Relaxed surfaces of TaW (Pm-3m)

Miller indices refer to the conventional cell with roughly a = 3.2 Å. A slab's termination, or an adsorbate's site, needn't be the most stable one. Unless it was free, the lattice is the bulk crystal's, which may come from another functional.

A (111) slab (8 Ta and 8 W atoms), relaxed in r2SCAN with the first 6 atoms held:
16
Lattice="4.563 0 0 2.2815 3.9517 0 0 0 28.8714" pbc="T T F"
W 4.563 2.634 12.107
Ta 0 0 13.039
W 2.282 1.317 13.97
Ta 4.563 2.634 14.901
W 0 0 15.833
Ta 2.282 1.317 16.764
Ta 0 0 7.689
W 2.282 1.317 8.452
Ta 4.563 2.634 9.265
W 0 0 10.259
Ta 2.282 1.317 11.17
W 4.563 2.634 17.72
Ta 0 0 18.601
W 2.282 1.317 19.685
Ta 4.563 2.634 20.412
W 0 0 21.136
